Relaxed point defects in Y3CaInZnSe8 (Pmc21)

Each is one defect in a periodic cell, named by the atoms that it adds and removes. Nearby atoms may have rearranged, and its site needn't be the most stable one. Unless it was free, the lattice is the bulk crystal's, which may come from another functional.

Zn in place of one Se atom (Ca4In4Se31Y12Zn5, charge -4), loosely relaxed in r2SCAN+rVV10:
56
Lattice="8.2815 -6.7008 0 8.2815 6.7008 0 0 0 14.1677" pbc="T T T"
Se 4.138 3.328 0.993
Se 4.143 -3.335 1.054
In 8.264 -5.584 1.263
Se 8.247 -3.046 1.253
In 8.288 1.115 1.258
Se 8.307 3.653 1.267
Se 2.022 -0.057 2.37
Se 6.24 -0.062 2.352
Se 10.278 -0.086 2.435
Se 14.558 -0.089 2.434
Y 4.14 1.708 3.343
Y 12.422 1.537 3.513
Ca 8.248 -1.766 3.927
Ca 8.302 4.929 3.938
Se 10.515 -3.449 4.639
Se 6.068 3.217 4.645
Se 6.082 -3.574 4.705
Se 10.481 3.131 4.7
Se 4.126 -0.04 5.62
Zn 4.138 -2.467 5.786
Se 12.421 -0.164 5.826
Zn 12.437 -2.891 6.392
Se 8.328 -0.362 6.38
Se 8.245 6.356 6.378
Y 6.306 1.422 6.792
Y 1.963 1.474 6.781
Y 14.46 1.447 7.097
Y 10.373 1.454 7.088
Se 8.281 -3.716 7.968
Se 8.247 2.964 7.971
Se 4.129 -3.322 8.094
Zn 4.156 2.802 8.954
In 8.534 5.391 9.307
In 8.105 -1.311 9.373
Se 2.471 0.742 9.417
Se 5.827 0.655 9.429
Se 14.392 0.225 9.597
Se 10.526 0.264 9.593
Y 4.085 -1.443 10.305
Y 12.438 -1.452 10.605
Ca 8.284 -4.812 10.656
Ca 8.275 1.859 10.653
Se 6.038 -3.15 11.722
Se 10.491 3.529 11.756
Se 10.402 -3.163 11.862
Se 6.176 3.516 11.874
Zn 4.142 2.443 12.771
Se 4.126 -0.017 12.896
Zn 12.421 2.448 12.867
Se 8.281 -6.684 13.062
Se 8.282 0.011 13.057
Se 12.426 -0.004 13.095
Y 2.127 -1.641 14.101
Y 6.144 -1.642 14.081
Y 10.398 -1.64 14.158
Y 14.448 -1.642 14.155

Zn in place of one Se atom (Ca4In4Se31Y12Zn5, charge +3, atomic moments summing to 0.7 μB), loosely relaxed in r2SCAN+rVV10:
56
Lattice="8.2815 -6.7008 0 8.2815 6.7008 0 0 0 14.1677" pbc="T T T"
Y 6.228 4.996 0.038
Y 2.102 -1.431 0.064
Y 6.027 -1.957 0.208
In 6.583 1.541 0.634
Se 12.173 3.032 1.029
Se 4.104 3.311 1.121
Se 8.372 -3.046 1.329
Se 8.428 3.51 1.323
In 8.255 -5.592 1.485
Se 6.033 -0.251 2.509
Se 2.015 -0.083 2.53
Se 14.493 -0.13 2.481
Y 4.083 1.63 3.564
Y 12.709 1.808 3.631
Ca 8.221 -1.749 3.933
Ca 8.315 4.873 3.957
Se 6.089 3.21 4.733
Se 10.463 -3.39 4.793
Se 10.576 3.215 4.753
Se 6.185 -3.375 4.982
Zn 12.462 -2.375 5.827
Se 12.468 0.066 5.819
Se 4.138 0.056 5.926
Zn 4.123 -2.36 5.978
Se 8.308 -6.677 6.141
Se 8.329 0.061 6.085
Y 6.189 1.65 7.095
Y 10.453 1.63 7.106
Y 2.137 1.668 7.129
Y 14.465 1.563 7.239
Se 4.187 3.353 8.13
Se 12.431 3.304 8.251
Se 8.295 -3.652 8.395
In 8.362 -1.139 8.407
Se 8.329 3.027 8.371
In 8.408 5.536 8.458
Se 6.286 0.001 9.51
Se 10.428 -0.014 9.512
Se 2.145 0.017 9.567
Se 14.615 -0.029 9.597
Y 12.547 -1.765 10.429
Y 4.249 -1.7 10.497
Ca 8.322 -5.031 10.912
Ca 8.34 1.594 10.887
Se 10.591 -3.436 11.702
Se 6.184 -3.281 11.913
Se 6.188 3.339 11.903
Se 10.483 3.366 11.959
Zn 12.58 2.195 12.769
Se 12.462 -0.212 12.924
Zn 4.194 2.297 12.906
Se 4.309 -0.15 12.995
Se 8.255 -6.671 13.248
Se 8.625 0.154 13.474
Y 10.444 -1.918 13.911
Zn 9.891 2.148 14.054

Zn in place of one Se atom (Ca4In4Se31Y12Zn5, charge +1, atomic moments summing to 0.5 μB), relaxed in r2SCAN+rVV10:
56
Lattice="8.2815 -6.7008 0 8.2815 6.7008 0 0 0 14.1677" pbc="T T T"
Y 10.326 -1.928 0.056
Y 6.189 4.778 0.071
Se 4.115 3.168 1.022
Se 4.127 -3.227 1.068
In 8.162 -5.66 1.298
Se 8.15 -3.134 1.274
In 8.372 1.042 1.324
Se 8.366 3.567 1.274
Se 10.448 -0.139 2.322
Se 14.365 -0.124 2.319
Se 1.967 -0.04 2.391
Se 6.281 -0.036 2.406
Y 4.12 1.632 3.425
Y 12.399 1.744 3.391
Ca 8.289 -1.751 3.847
Ca 8.239 4.96 3.839
Se 6.073 -3.42 4.727
Se 10.475 -3.433 4.711
Se 6.05 3.27 4.709
Se 10.447 3.283 4.731
Zn 12.405 -2.301 5.741
Zn 4.123 -2.353 5.8
Se 4.116 0.078 5.823
Se 12.396 0.128 5.796
Se 8.215 -6.646 6.078
Se 8.29 0.047 6.085
Y 2.073 1.659 7.031
Y 6.158 1.662 7.03
Y 10.393 1.698 7.065
Y 14.397 1.704 7.065
Se 4.112 -3.299 8.12
Se 12.396 -3.335 8.057
Se 8.259 -3.593 8.324
Se 8.253 3.108 8.324
In 8.232 5.629 8.443
In 8.273 -1.072 8.455
Se 2.012 0.109 9.484
Se 6.217 0.125 9.491
Se 10.361 0.087 9.528
Se 14.429 0.088 9.522
Y 12.395 -1.787 10.319
Y 4.121 -1.639 10.432
Ca 8.23 -4.941 10.912
Ca 8.287 1.772 10.917
Se 10.471 -3.249 11.775
Se 6.113 -3.141 11.786
Se 6.056 3.474 11.777
Se 10.445 3.525 11.787
Se 4.117 -0.053 12.849
Zn 4.133 2.354 12.822
Zn 12.436 2.605 12.893
Se 8.422 -0.087 13.138
Se 16.388 -0.109 13.125
Zn 12.403 0.207 13.18
Y 2.102 -1.589 14.109
Y 6.142 -1.568 14.118

Zn in place of one Se atom (Ca4In4Se31Y12Zn5, charge -3, atomic moments summing to 0.5 μB), loosely relaxed in r2SCAN+rVV10:
56
Lattice="8.2815 -6.7008 0 8.2815 6.7008 0 0 0 14.1677" pbc="T T T"
Se 4.137 3.345 0.992
Se 4.144 -3.345 1.061
In 8.277 -5.587 1.265
Se 8.254 -3.055 1.258
In 8.283 1.114 1.263
Se 8.301 3.646 1.27
Se 2.027 -0.051 2.384
Se 6.246 -0.052 2.371
Se 10.284 -0.078 2.414
Se 14.558 -0.08 2.413
Y 4.141 1.714 3.358
Y 12.424 1.555 3.507
Ca 8.257 -1.766 3.937
Ca 8.298 4.931 3.947
Se 6.084 -3.565 4.709
Se 10.537 -3.428 4.691
Se 10.48 3.136 4.704
Se 6.036 3.251 4.701
Se 4.127 -0.031 5.629
Zn 4.14 -2.466 5.792
Se 12.425 -0.149 5.834
Zn 12.429 -2.812 6.355
Se 8.363 -0.37 6.387
Se 8.214 6.348 6.383
Y 1.925 1.445 6.783
Y 6.349 1.397 6.782
Y 10.381 1.473 7.096
Y 14.459 1.47 7.103
Se 8.288 -3.707 7.987
Se 8.246 2.975 7.979
Se 4.132 -3.314 8.104
Zn 4.146 2.655 8.758
In 8.513 5.392 9.317
In 8.107 -1.307 9.377
Se 2.464 0.733 9.423
Se 5.826 0.671 9.423
Se 14.377 0.221 9.596
Se 10.522 0.259 9.598
Y 4.1 -1.455 10.318
Y 12.431 -1.462 10.557
Ca 8.275 -4.82 10.666
Ca 8.279 1.864 10.658
Se 6.039 -3.159 11.742
Se 10.433 -3.162 11.835
Se 6.135 3.523 11.843
Se 10.499 3.525 11.769
Zn 4.139 2.424 12.803
Se 4.13 -0.023 12.905
Zn 12.421 2.44 12.879
Se 8.29 -6.689 13.066
Se 8.275 0.011 13.064
Se 12.426 -0.017 13.052
Y 2.136 -1.648 14.112
Y 6.139 -1.645 14.094
Y 10.386 -1.633 14.148
Y 14.46 -1.636 14.147

Zn in place of one In atom (Ca4In3Se32Y12Zn5, charge -1), relaxed in r2SCAN+rVV10:
56
Lattice="8.2815 -6.7008 0 8.2815 6.7008 0 0 0 14.1677" pbc="T T T"
Y 6.189 -1.771 0.024
Y 10.374 -1.771 0.023
Y 2.109 -1.566 0.024
Y 14.455 -1.568 0.023
Se 4.19 3.329 1.063
Se 12.372 3.329 1.062
Se 8.281 -3.239 1.222
Se 8.281 3.613 1.223
Zn 8.28 -5.657 1.304
In 8.28 1.09 1.308
Se 6.228 -0.078 2.4
Se 10.333 -0.08 2.4
Se 1.99 0.029 2.384
Se 14.57 0.03 2.38
Y 4.096 1.666 3.376
Y 12.464 1.665 3.377
Ca 8.281 -1.805 3.761
Ca 8.28 5.017 3.772
Se 6.08 3.281 4.72
Se 10.483 3.284 4.723
Se 6.067 -3.403 4.766
Se 10.498 -3.401 4.769
Zn 4.118 -2.335 5.836
Zn 12.448 -2.335 5.836
Se 4.129 0.104 5.825
Se 12.436 0.104 5.826
Se 8.281 0.04 6.038
Se 8.281 -6.625 6.07
Y 6.159 1.681 7.034
Y 10.405 1.681 7.034
Y 2.131 1.694 7.077
Y 14.433 1.695 7.076
Se 4.122 -3.322 8.146
Se 12.442 -3.322 8.145
Se 8.282 3.088 8.328
Se 8.283 -3.607 8.361
In 8.282 -1.08 8.401
In 8.282 5.615 8.408
Se 2.063 0.062 9.489
Se 6.221 0.073 9.477
Se 10.345 0.071 9.474
Se 14.502 0.066 9.491
Y 4.139 -1.7 10.524
Y 12.427 -1.7 10.523
Ca 8.284 1.755 10.936
Ca 8.284 -4.977 10.955
Se 6.05 -3.32 11.827
Se 10.517 -3.321 11.826
Se 6.103 3.455 11.854
Se 10.462 3.457 11.854
Se 4.202 -0.108 12.916
Se 12.362 -0.106 12.916
Zn 4.188 2.33 12.936
Zn 12.378 2.331 12.935
Se 8.282 -0.109 13.148
Se 8.282 -6.698 13.209

In in place of one Se atom (Ca4In5Se31Y12Zn4, charge +1), relaxed in r2SCAN+rVV10:
56
Lattice="8.2815 -6.7008 0 8.2815 6.7008 0 0 0 14.1677" pbc="T T T"
Y 6.138 -1.576 0.006
Y 10.328 4.952 0.014
Se 12.291 -3.323 1.013
Se 12.408 3.292 1.033
Se 8.218 3.508 1.21
In 8.333 -5.543 1.302
Se 8.318 -2.998 1.273
In 8.793 0.914 1.67
Se 2.048 -0.066 2.407
Se 6.205 0.011 2.356
Se 14.511 0.019 2.376
In 11.634 -1.263 2.959
Y 4.165 1.614 3.343
Y 12.502 1.826 3.434
Ca 8.02 -1.688 3.845
Ca 8.253 4.943 3.752
Se 10.472 -3.273 4.659
Se 10.448 3.279 4.721
Se 5.985 3.356 4.713
Se 6.027 -3.373 4.838
Se 4.088 0.147 5.805
Se 12.388 0.151 5.845
Zn 4.032 -2.281 5.865
Se 8.229 -6.596 6.013
Zn 12.423 -2.291 5.961
Se 8.273 0.108 6.041
Y 10.354 -4.992 7.041
Y 6.126 1.711 7.033
Y 10.366 1.736 7.095
Y 14.403 1.691 7.14
Se 4.096 -3.278 8.145
Se 12.376 -3.334 8.158
Se 8.259 -3.568 8.315
Se 8.225 3.116 8.342
In 8.241 -1.044 8.407
In 8.314 5.63 8.351
Se 2.057 0.108 9.437
Se 6.18 0.114 9.461
Se 10.321 0.082 9.477
Se 14.523 0.062 9.487
Y 4.13 -1.666 10.515
Y 12.445 -1.631 10.451
Ca 8.218 -4.957 10.895
Ca 8.268 1.741 10.947
Se 10.509 -3.357 11.657
Se 6.075 -3.244 11.85
Se 6.059 3.441 11.809
Se 10.47 3.434 11.804
Zn 4.15 2.296 12.795
Se 4.063 -0.097 12.928
Se 12.385 -0.105 12.928
Zn 12.407 2.347 12.874
Se 8.25 0.02 13.221
Se 8.276 6.665 13.151
Y 10.267 -1.738 13.812
Y 14.465 -1.696 14.142

In in place of one Se atom (Ca4In5Se31Y12Zn4, charge +3), relaxed in r2SCAN+rVV10:
56
Lattice="8.2815 -6.7008 0 8.2815 6.7008 0 0 0 14.1677" pbc="T T T"
In 7.505 1.376 0.858
Se 12.372 3.273 1.024
Se 12.418 -3.348 1.061
Se 8.375 -3.009 1.329
Se 8.286 3.664 1.31
In 8.335 -5.561 1.376
Se 6.133 -0.097 2.366
Se 14.492 0 2.444
Se 2.011 -0.137 2.453
In 11.532 -1.253 2.981
Y 4.048 1.608 3.42
Y 12.616 1.933 3.484
Ca 8.091 -1.72 3.908
Ca 8.233 4.943 3.943
Se 10.483 -3.27 4.69
Se 10.47 3.246 4.697
Se 5.977 3.286 4.668
Se 6.067 -3.295 4.929
Se 4.078 0.123 5.826
Se 12.437 0.117 5.762
Zn 3.997 -2.297 5.915
Zn 12.487 -2.316 5.968
Se 8.293 0.103 6.036
Se 8.264 -6.551 6.065
Y 6.143 1.68 7.033
Y 10.387 -4.986 7.119
Y 10.395 1.695 7.07
Y 14.42 1.683 7.184
Se 12.432 -3.328 8.171
Se 12.365 3.381 8.168
Se 8.274 -3.563 8.335
Se 8.257 3.125 8.26
In 8.277 -1.045 8.408
In 8.346 5.631 8.385
Se 14.552 0.046 9.52
Se 2.091 0.106 9.483
Se 6.215 0.113 9.469
Se 10.367 0.065 9.474
Y 4.161 -1.664 10.469
Y 12.484 -1.648 10.455
Ca 8.311 1.775 10.836
Ca 8.264 -4.965 10.879
Se 10.549 -3.373 11.687
Se 6.058 -3.332 11.792
Se 10.46 3.47 11.805
Se 6.143 3.44 11.9
Zn 4.197 2.291 12.788
Se 4.213 -0.107 12.944
Se 12.353 -0.103 12.933
Zn 12.363 2.335 12.851
Se 8.283 -0.082 13.113
Se 8.308 -6.661 13.186
Y 10.381 -1.833 13.877
Y 6.151 -1.83 14.111
Y 2.134 -1.649 14.108
Y 14.47 -1.548 14.133

In in place of one Se atom (Ca4In5Se31Y12Zn4, charge +5), relaxed in r2SCAN+rVV10:
56
Lattice="8.2815 -6.7008 0 8.2815 6.7008 0 0 0 14.1677" pbc="T T T"
Y 14.488 -1.485 0.058
In 7.107 1.644 0.296
Se 12.389 3.252 0.989
In 8.514 -5.515 1.306
Se 8.342 -2.998 1.333
Se 12.348 -3.048 1.345
Se 8.237 3.627 1.382
Se 6.17 0.094 2.161
Se 2.063 -0.163 2.437
Se 14.52 0.083 2.494
Y 4.09 1.514 3.438
Y 12.708 2.109 3.468
In 12.73 -1.709 3.561
Ca 8.119 -1.597 3.829
Ca 8.346 4.938 3.944
Se 10.588 -3.169 4.745
Se 10.544 3.275 4.692
Se 6.038 3.32 4.822
Se 6.175 -3.248 4.972
Se 12.382 0.062 5.655
Se 4.082 0.105 5.844
Zn 4.081 -2.316 5.955
Se 8.218 0.108 6.046
Se 8.238 -6.593 6.067
Zn 12.412 -2.356 6.336
Y 10.32 1.724 7.011
Y 2.071 1.671 7.089
Y 6.097 1.57 7.192
Y 14.431 1.658 7.185
Se 12.345 3.292 8.158
Se 8.264 -3.619 8.33
Se 8.217 3.085 8.28
In 8.25 -1.114 8.376
Se 4.112 3.21 8.401
In 8.355 5.589 8.39
Se 10.38 0.025 9.357
Se 6.218 0.013 9.531
Se 14.533 -0.028 9.504
Se 2.081 0.08 9.475
Y 4.096 -1.762 10.46
Y 12.391 -1.563 10.469
Ca 8.353 1.666 10.804
Ca 8.235 -4.998 10.87
Se 10.493 -3.333 11.721
Se 6.045 -3.355 11.768
Se 10.413 3.384 11.8
Se 6.18 3.139 12.268
Zn 4.052 2.047 12.385
Zn 12.372 2.317 12.809
Se 4.098 -0.22 12.926
Se 12.377 -0.118 12.936
Se 8.282 -0.149 13.041
Se 0.026 0.02 13.184
Y 10.345 -1.755 13.916
Y 6.149 -1.819 14.074
Y 10.332 4.909 14.122

In in place of one Se atom (Ca4In5Se31Y12Zn4, charge -1), loosely relaxed in r2SCAN+rVV10:
56
Lattice="8.2815 -6.7008 0 8.2815 6.7008 0 0 0 14.1677" pbc="T T T"
Y 2.035 -1.582 0.035
Y 6.22 -1.52 0.086
Se 4.167 -3.36 1.023
Se 12.298 -3.328 0.99
Se 8.215 3.589 1.135
Se 8.441 -2.808 1.213
In 9.042 1.037 1.434
In 8.291 -5.423 2.152
Se 6.475 0.136 2.383
Se 2.393 -0.358 2.507
Se 14.028 -0.279 2.456
In 11.363 -1.34 2.896
Y 4.226 1.516 3.309
Y 12.333 1.741 3.349
Ca 8.241 4.961 3.669
Ca 8.074 -1.795 3.832
Se 5.959 -3.46 4.727
Se 10.483 -3.492 4.714
Se 6.049 3.279 4.745
Se 10.351 3.213 4.77
Zn 4.007 -2.369 5.833
Se 4.132 0.059 5.848
Zn 12.439 -2.378 5.895
Se 12.37 0.077 5.854
Se 8.248 -6.635 5.994
Se 8.291 -0.009 6.075
Y 6.149 1.639 7.019
Y 2.106 1.629 7.074
Y 10.382 1.649 7.104
Y 14.403 1.66 7.063
Se 4.121 3.317 8.142
Se 12.398 3.364 8.142
Se 8.243 3.084 8.301
In 8.304 5.601 8.33
Se 8.256 -3.664 8.372
In 8.249 -1.133 8.456
Se 2.046 0.029 9.475
Se 10.319 0.041 9.495
Se 14.52 0.042 9.451
Se 6.205 0.085 9.474
Y 12.469 -1.678 10.431
Y 4.168 -1.703 10.554
Ca 8.29 1.809 10.91
Ca 8.214 -5.086 11.049
Se 10.499 -3.359 11.604
Se 6.07 3.463 11.817
Se 10.496 3.456 11.839
Se 6.13 -3.218 11.867
Se 12.406 -0.064 12.818
Zn 4.128 2.338 12.808
Se 4.13 -0.063 12.902
Zn 12.46 2.39 12.908
Se 8.229 0.04 13.065
Se 8.253 -6.484 13.554
Y 10.282 -1.674 13.739
Y 14.466 -1.582 14.153

In in place of one Se atom (Ca4In5Se31Y12Zn4, charge -3), loosely relaxed in r2SCAN+rVV10:
56
Lattice="8.2815 -6.7008 0 8.2815 6.7008 0 0 0 14.1677" pbc="T T T"
Y 10.374 -1.629 0.046
Y 14.474 -1.631 0.046
Se 12.421 -3.348 1.017
Se 4.144 -3.311 1.067
In 8.29 -5.588 1.272
Se 8.227 -3.06 1.264
In 8.271 1.114 1.27
Se 8.332 3.64 1.276
Se 2.034 -0.082 2.362
Se 6.24 -0.081 2.351
Se 10.247 -0.077 2.471
Se 14.595 -0.078 2.47
Y 4.14 1.666 3.304
Y 12.423 1.535 3.5
Ca 8.224 -1.781 3.937
Ca 8.33 4.917 3.947
Se 10.489 -3.494 4.581
Se 6.082 3.189 4.586
Se 6.082 -3.593 4.719
Se 10.484 3.111 4.715
Se 4.128 -0.061 5.598
Zn 4.142 -2.488 5.791
Se 12.421 -0.168 5.819
Zn 12.427 -2.855 6.128
Se 8.356 -0.396 6.397
Se 8.213 6.314 6.395
Y 1.94 1.423 6.726
Y 6.329 1.388 6.725
Y 14.463 1.444 7.109
Y 10.377 1.453 7.103
Se 8.319 -3.74 7.969
Se 8.219 2.949 7.964
Se 4.134 -3.332 8.1
In 4.147 2.944 8.855
In 8.095 -1.306 9.298
In 8.506 5.382 9.286
Se 2.439 0.691 9.388
Se 5.84 0.654 9.391
Se 14.392 0.239 9.626
Se 10.496 0.264 9.621
Y 4.111 -1.463 10.307
Ca 8.302 -4.805 10.67
Y 12.43 -1.33 10.736
Ca 8.256 1.876 10.665
Se 6.047 -3.155 11.728
Se 10.499 3.53 11.748
Se 10.412 -3.14 11.905
Se 6.16 3.548 11.915
Zn 4.141 2.454 12.826
Se 4.133 -0.004 12.882
Zn 12.423 2.483 12.887
Se 8.278 -6.684 13.073
Se 8.288 0.017 13.072
Se 12.426 0.042 13.218
Y 2.138 -1.641 14.084
Y 6.14 -1.638 14.07

In in place of one Se atom (Ca4In5Se31Y12Zn4, charge +2, atomic moments summing to 0.6 μB), relaxed in r2SCAN+rVV10:
56
Lattice="8.2815 -6.7008 0 8.2815 6.7008 0 0 0 14.1677" pbc="T T T"
Y 10.366 5.006 0.006
Se 12.318 -3.311 1.048
Se 12.404 3.299 1.037
Se 8.237 3.573 1.239
In 8.301 -5.55 1.318
Se 8.334 -3.001 1.294
In 8.499 1.016 1.473
Se 2.021 -0.055 2.428
Se 6.232 -0.032 2.385
Se 14.47 -0.014 2.393
In 11.48 -1.221 2.913
Y 4.15 1.621 3.369
Y 12.572 1.898 3.461
Ca 8.252 4.955 3.816
Ca 8.05 -1.738 3.896
Se 10.505 -3.26 4.639
Se 6.021 3.306 4.704
Se 10.451 3.259 4.702
Se 6.036 -3.334 4.905
Se 4.073 0.139 5.809
Se 12.394 0.128 5.771
Zn 4 -2.288 5.901
Zn 12.478 -2.307 5.931
Se 8.233 -6.571 6.024
Se 8.265 0.098 6.044
Y 6.124 1.693 7.049
Y 10.358 -4.986 7.067
Y 10.362 1.711 7.076
Y 14.393 1.673 7.165
Se 12.384 -3.318 8.142
Se 12.354 3.395 8.164
Se 8.248 -3.567 8.315
Se 8.235 3.12 8.315
In 8.247 -1.046 8.416
In 8.327 5.632 8.35
Se 2.07 0.106 9.446
Se 14.531 0.047 9.496
Se 6.196 0.115 9.488
Se 10.333 0.081 9.474
Y 12.451 -1.632 10.439
Y 4.138 -1.662 10.506
Ca 8.23 -4.971 10.881
Ca 8.293 1.773 10.914
Se 10.531 -3.386 11.642
Se 6.088 -3.259 11.837
Se 6.08 3.448 11.816
Se 10.475 3.453 11.823
Zn 4.179 2.299 12.785
Se 4.115 -0.09 12.946
Se 12.364 -0.1 12.929
Zn 12.412 2.352 12.863
Se 8.275 -0.01 13.199
Se 8.269 6.674 13.166
Y 10.307 -1.803 13.8
Y 14.44 -1.665 14.121
Y 6.137 -1.653 14.157

In in place of one Se atom (Ca4In5Se31Y12Zn4, charge +4, atomic moments summing to 0.6 μB), relaxed in r2SCAN+rVV10:
56
Lattice="8.2815 -6.7008 0 8.2815 6.7008 0 0 0 14.1677" pbc="T T T"
Y 10.395 4.898 0
Y 14.544 -1.532 0.066
In 7.158 1.628 0.286
Se 12.438 3.208 1.032
Se 12.398 -3.301 1.138
In 8.458 -5.548 1.333
Se 8.396 -3.01 1.328
Se 8.295 3.589 1.397
Se 6.2 0.093 2.169
Se 2.037 -0.19 2.467
Se 14.568 0.051 2.476
In 12.314 -1.614 3.337
Y 4.063 1.506 3.398
Y 12.645 1.944 3.508
Ca 8.069 -1.625 3.83
Ca 8.272 4.928 3.959
Se 10.474 -3.239 4.721
Se 10.519 3.273 4.694
Se 5.862 3.428 4.695
Se 6.133 -3.313 4.946
Se 4.092 0.112 5.828
Se 12.407 0.114 5.819
Zn 4.071 -2.314 5.922
Se 8.248 0.136 6.015
Se 8.223 -6.577 6.082
Zn 12.349 -2.309 6.221
Y 10.352 1.743 7.041
Y 2.073 1.673 7.095
Y 6.11 1.661 7.075
Y 14.416 1.681 7.238
Se 12.346 3.371 8.173
Se 8.215 3.116 8.281
Se 4.114 3.265 8.317
Se 8.282 -3.587 8.357
In 8.219 -1.076 8.35
In 8.358 5.619 8.403
Se 10.366 0.018 9.381
Se 2.093 0.095 9.486
Se 6.192 0.085 9.461
Se 14.554 -0.008 9.561
Y 12.398 -1.577 10.446
Y 4.127 -1.711 10.498
Ca 8.366 1.671 10.8
Ca 8.267 -4.984 10.905
Se 10.556 -3.358 11.72
Se 6.067 -3.341 11.779
Se 10.462 3.378 11.826
Se 6.246 3.131 12.246
Zn 4.083 2.16 12.742
Zn 12.413 2.293 12.845
Se 12.433 -0.148 12.939
Se 4.14 -0.192 12.971
Se 8.311 -0.177 13.027
Se 0.082 -0.015 13.185
Y 10.4 -1.788 13.916
Y 6.175 -1.832 14.11

In in place of one Se atom (Ca4In5Se31Y12Zn4, charge -2, atomic moments summing to 0.6 μB), relaxed in r2SCAN+rVV10:
56
Lattice="8.2815 -6.7008 0 8.2815 6.7008 0 0 0 14.1677" pbc="T T T"
Y 10.37 -1.643 0.013
Y 14.474 -1.643 0.013
Se 4.138 3.347 1.011
Se 4.142 -3.31 1.073
In 8.267 -5.594 1.273
Se 8.242 -3.065 1.258
In 8.296 1.107 1.272
Se 8.316 3.636 1.265
Se 2.019 -0.057 2.39
Se 6.258 -0.055 2.383
Se 10.285 -0.087 2.438
Se 14.558 -0.087 2.437
Y 4.14 1.678 3.325
Y 12.423 1.593 3.456
Ca 8.248 -1.777 3.92
Ca 8.308 4.922 3.927
Se 6.084 -3.564 4.718
Se 10.516 -3.471 4.675
Se 10.479 3.137 4.714
Se 6.048 3.221 4.681
Se 4.133 -0.032 5.635
Zn 4.139 -2.467 5.793
Se 12.421 -0.103 5.813
Zn 12.421 -2.629 6.074
Se 8.419 -0.414 6.392
Se 8.151 6.3 6.388
Y 6.397 1.329 6.731
Y 1.88 1.355 6.735
Y 10.381 1.497 7.105
Y 14.46 1.493 7.111
Se 8.338 -3.745 7.998
Se 8.21 2.952 7.987
Se 4.135 -3.321 8.104
In 4.148 2.768 8.788
In 8.124 -1.316 9.3
In 8.464 5.379 9.288
Se 2.422 0.632 9.402
Se 5.869 0.608 9.404
Se 14.369 0.246 9.607
Se 10.497 0.262 9.604
Y 4.127 -1.507 10.344
Ca 8.284 -4.832 10.693
Y 12.425 -1.322 10.7
Ca 8.277 1.866 10.687
Se 6.058 -3.168 11.762
Se 10.453 -3.149 11.829
Se 6.112 3.545 11.837
Se 10.498 3.527 11.771
Zn 4.14 2.429 12.839
Se 4.137 -0.017 12.893
Zn 12.423 2.474 12.903
Se 8.282 -6.694 13.073
Se 8.284 0.009 13.072
Se 12.423 0.026 13.166
Y 2.134 -1.633 14.106
Y 6.145 -1.63 14.099

In in place of one Zn atom (Ca4In5Se32Y12Zn3, charge +1), loosely relaxed in r2SCAN+rVV10:
56
Lattice="8.2815 -6.7008 0 8.2815 6.7008 0 0 0 14.1677" pbc="T T T"
Y 6.187 -1.773 0.021
Y 10.396 -1.565 0
Y 10.377 4.927 0.021
Se 12.424 -3.294 1.117
Se 12.422 3.273 1.054
Se 8.348 -3.103 1.253
Se 8.214 3.598 1.252
In 8.329 -5.622 1.356
In 8.232 1.079 1.357
Se 2.095 -0.107 2.402
Se 6.183 -0.105 2.399
Se 10.316 -0.043 2.426
Se 14.524 -0.042 2.42
Y 12.422 1.695 3.429
Y 4.139 1.658 3.46
Ca 8.281 -1.759 3.845
Ca 8.277 4.943 3.843
Se 6.077 -3.414 4.733
Se 10.484 -3.429 4.744
Se 6.076 3.272 4.742
Se 10.484 3.289 4.732
Zn 4.14 -2.342 5.82
Zn 12.421 -2.35 5.829
Se 12.422 0.083 5.813
Se 4.14 0.091 5.851
Se 8.302 -6.631 6.056
Se 8.256 0.071 6.055
Y 10.398 1.672 7.036
Y 14.444 1.671 7.037
Y 2.129 1.69 7.081
Y 6.15 1.693 7.081
Se 4.14 -3.349 8.114
Se 12.42 -3.31 8.15
Se 8.272 -3.604 8.331
Se 8.29 3.096 8.333
In 8.247 -1.085 8.394
In 8.312 5.616 8.395
Se 2.075 0.072 9.506
Se 6.204 0.075 9.507
Se 10.32 0.072 9.468
Se 14.522 0.074 9.471
Y 4.141 -1.751 10.421
Y 12.42 -1.606 10.417
Ca 8.26 -4.973 10.895
Ca 8.302 1.727 10.897
Se 6.087 -3.291 11.817
Se 10.431 -3.203 11.797
Se 10.477 3.409 11.816
Se 6.129 3.497 11.795
Se 4.142 -0.234 12.904
Se 12.423 -0.071 12.874
In 4.14 2.286 12.922
Zn 12.422 2.357 12.896
Se 8.228 -0.054 13.16
Se 8.338 6.648 13.158
Y 14.451 -1.566 14.163

In in place of one Zn atom (Ca4In5Se32Y12Zn3, charge -1), relaxed in r2SCAN+rVV10:
56
Lattice="8.2815 -6.7008 0 8.2815 6.7008 0 0 0 14.1677" pbc="T T T"
Y 6.159 -1.867 0.007
Y 10.401 4.836 0.008
Se 12.424 -3.169 1.128
Se 12.422 3.173 1.088
Se 8.362 -3.102 1.271
Se 8.2 3.595 1.268
In 8.423 -5.624 1.364
In 8.134 1.074 1.358
Se 2.153 -0.155 2.43
Se 6.123 -0.154 2.426
Se 10.251 -0.012 2.436
Se 14.586 -0.011 2.433
Y 12.418 1.626 3.419
Y 4.14 1.737 3.362
Ca 8.265 -1.748 3.831
Ca 8.292 4.95 3.829
Se 6.06 -3.416 4.72
Se 10.497 3.286 4.723
Se 10.473 -3.423 4.76
Se 6.088 3.275 4.76
Zn 12.421 -2.36 5.842
Zn 4.139 -2.313 5.81
Se 4.14 0.121 5.808
Se 12.421 0.077 5.844
Se 8.305 -6.643 6.072
Se 8.253 0.055 6.077
Y 10.389 1.69 7.033
Y 14.453 1.692 7.032
Y 2.143 1.679 7.083
Y 6.136 1.678 7.086
Se 4.14 -3.342 8.094
Se 12.42 -3.307 8.162
Se 8.293 -3.593 8.312
Se 8.269 3.108 8.313
In 8.277 -1.07 8.448
In 8.283 5.631 8.442
Se 2.118 0.025 9.49
Se 6.163 0.029 9.498
Se 10.313 0.165 9.465
Se 14.531 0.167 9.464
Y 4.138 -1.877 10.542
Y 12.422 -1.548 10.473
Ca 8.4 -4.952 10.915
Ca 8.162 1.751 10.917
Se 10.318 -2.931 11.72
Se 6.255 3.785 11.714
Se 6.139 -3.41 11.802
Se 10.424 3.289 11.803
In 4.153 2.206 12.752
Se 4.139 -0.544 12.947
Se 12.421 -0.047 12.903
Zn 12.423 2.358 12.896
Se 0.115 -0.037 13.18
Se 8.167 -0.043 13.175
Y 10.392 -1.553 14.152
Y 14.455 -1.55 14.151
